Relaxed point defects in GaBeAgTe3 (Cc)

Each is one defect in a periodic cell, named by the atoms that it adds and removes. Nearby atoms may have rearranged, and its site needn't be the most stable one. Unless it was free, the lattice is the bulk crystal's, which may come from another functional.

One interstitial H atom (Ag8Be8Ga8HTe24, charge +1), relaxed in r2SCAN+rVV10:
49
Lattice="-6.3318 6.3545 7.0383 -6.3318 -6.3545 7.0383 8.5488 6.3545 6.767" pbc="T T T"
Ga -1.263 -1.13 3.528
Te 1.352 3.026 4.161
Te -2.686 0.97 4.325
H -4.76 3.2 6.544
Be 4.79 5.36 6.829
Ag 1.147 3.148 6.888
Be -2.569 5.421 6.941
Ga -2.497 0.972 6.953
Ga -6.272 -5.225 7.05
Te 3.788 3.326 7.603
Te 7.143 5.446 7.652
Te -4.013 -0.991 7.836
Te -3.503 3.289 7.759
Te -0.246 5.397 7.756
Te -0.075 0.886 7.905
Te -3.829 7.246 7.978
Ag 3.549 3.198 10.329
Be 3.504 7.333 10.304
Be -0.236 0.999 10.372
Ga -0.156 5.258 10.407
Be -3.937 7.361 10.445
Ag -0.183 9.557 10.438
Ag -7.617 -3.148 10.478
Ga -3.87 -1.129 10.491
Be -7.67 1.007 10.536
Ag -4.001 3.187 10.502
Te -1.309 3.042 11.045
Te 2.501 9.397 11.048
Te 2.119 0.979 11.173
Te -5.324 0.933 11.324
Te -8.689 3.029 11.305
Te 2.299 5.455 11.323
Te -1.589 7.32 11.252
Te -1.42 -0.891 11.405
Te -8.858 -0.908 11.526
Te -5.147 5.474 11.47
Ag 1.816 9.5 13.667
Ag -1.508 3.141 13.789
Be 2.187 5.342 13.78
Be -5.229 5.335 13.937
Ga -1.48 7.467 13.901
Ga -5.172 1.134 13.968
Ag -8.894 3.147 14.038
Te 1.14 3.319 14.516
Te -6.254 3.325 14.742
Te -2.88 5.376 14.722
Te 0.973 7.207 14.836
Te -2.723 0.905 14.874
Ga -2.765 5.288 17.369

One interstitial H atom (Ag8Be8Ga8HTe24, charge -1), loosely relaxed in r2SCAN+rVV10:
49
Lattice="-6.3318 6.3545 7.0383 -6.3318 -6.3545 7.0383 8.5488 6.3545 6.767" pbc="T T T"
H 0.055 1.027 2.323
Be 1.332 1.01 2.928
Ga -1.339 -1.237 3.477
Te 1.45 3.03 4.239
Te -2.65 0.955 4.287
Be 4.773 5.304 6.787
Ga -2.554 1.098 6.939
Be -2.596 5.314 6.943
Ag -6.27 3.086 6.988
Ag 1.139 3.128 6.986
Ga -6.284 -5.28 7.521
Te 3.807 3.274 7.62
Te 7.117 5.255 7.584
Te -3.632 3.296 7.727
Te -3.988 -0.975 7.794
Te -0.25 5.377 7.787
Te 3.627 7.223 7.817
Te -0.119 0.859 7.898
Ag 3.439 3.055 10.342
Be 3.537 7.34 10.296
Ga -3.899 -1.113 10.438
Be -0.19 0.968 10.381
Be -7.674 0.968 10.525
Ag -3.853 3.181 10.472
Ga -0.124 5.283 10.477
Ag -0.21 9.442 10.467
Ag -7.525 -3.068 10.595
Te 2.491 9.367 11.034
Te -1.198 3.021 11.128
Te 2.066 0.899 11.337
Te -5.312 0.965 11.307
Te -8.768 2.946 11.301
Te 2.364 5.424 11.313
Te -1.645 7.236 11.266
Te -1.444 -0.926 11.355
Te -5.218 5.396 11.405
Te -8.897 -0.908 11.529
Be 2.21 5.353 13.772
Ga -1.401 7.449 13.843
Ag -1.504 3.159 13.858
Be -5.231 5.346 13.895
Ga -5.168 1.089 13.96
Ag -8.822 3.204 14.016
Te 1.141 3.378 14.593
Te -6.198 3.311 14.742
Te -2.884 5.41 14.722
Te 1.026 7.233 14.825
Te -10.036 0.902 14.947
Ga -2.837 5.291 17.386

One interstitial H atom (Ag8Be8Ga8HTe24, atomic moments summing to 0.6 μB), loosely relaxed in r2SCAN+rVV10:
49
Lattice="-6.3318 6.3545 7.0383 -6.3318 -6.3545 7.0383 8.5488 6.3545 6.767" pbc="T T T"
Ga -1.277 -1.108 3.489
Te -2.719 0.962 4.234
Te 1.35 3.027 4.187
H -4.702 3.183 6.58
Be 4.801 5.351 6.827
Ag 1.143 3.136 6.903
Ga -2.484 0.99 6.952
Be -2.598 5.466 6.969
Ga -6.261 -5.23 7.062
Te 3.787 3.328 7.616
Te 7.161 5.406 7.61
Te -0.261 5.393 7.743
Te -4.052 -1.05 7.835
Te -3.506 3.379 7.822
Te -0.006 0.88 7.974
Be 3.505 7.326 10.26
Be -0.208 0.992 10.391
Ag 3.545 3.212 10.353
Ga -0.156 5.256 10.392
Ag -0.188 9.562 10.43
Ag -7.621 -3.147 10.498
Ga -3.882 -1.136 10.455
Be -7.673 1.003 10.52
Ag -4.025 3.212 10.546
Be -3.938 7.37 10.462
Te -1.308 3.037 11.033
Te 2.5 9.386 11.02
Te 2.128 0.985 11.189
Te -5.331 0.931 11.294
Te -8.678 3.032 11.283
Te 2.288 5.469 11.329
Te -1.589 7.321 11.252
Te -1.432 -0.889 11.403
Te -8.869 -0.896 11.544
Te -5.17 5.502 11.492
Ag 1.859 9.468 13.644
Ag -1.523 3.116 13.758
Be 2.177 5.304 13.8
Ga -5.177 1.13 13.948
Ga -1.483 7.465 13.906
Ag -8.884 3.155 14.007
Be -5.211 5.352 13.972
Te 1.099 3.297 14.524
Te -6.256 3.332 14.726
Te -2.852 5.351 14.723
Te 0.978 7.194 14.83
Te -2.728 0.891 14.857
Te -10.15 0.944 15.045
Ga -2.769 5.285 17.37
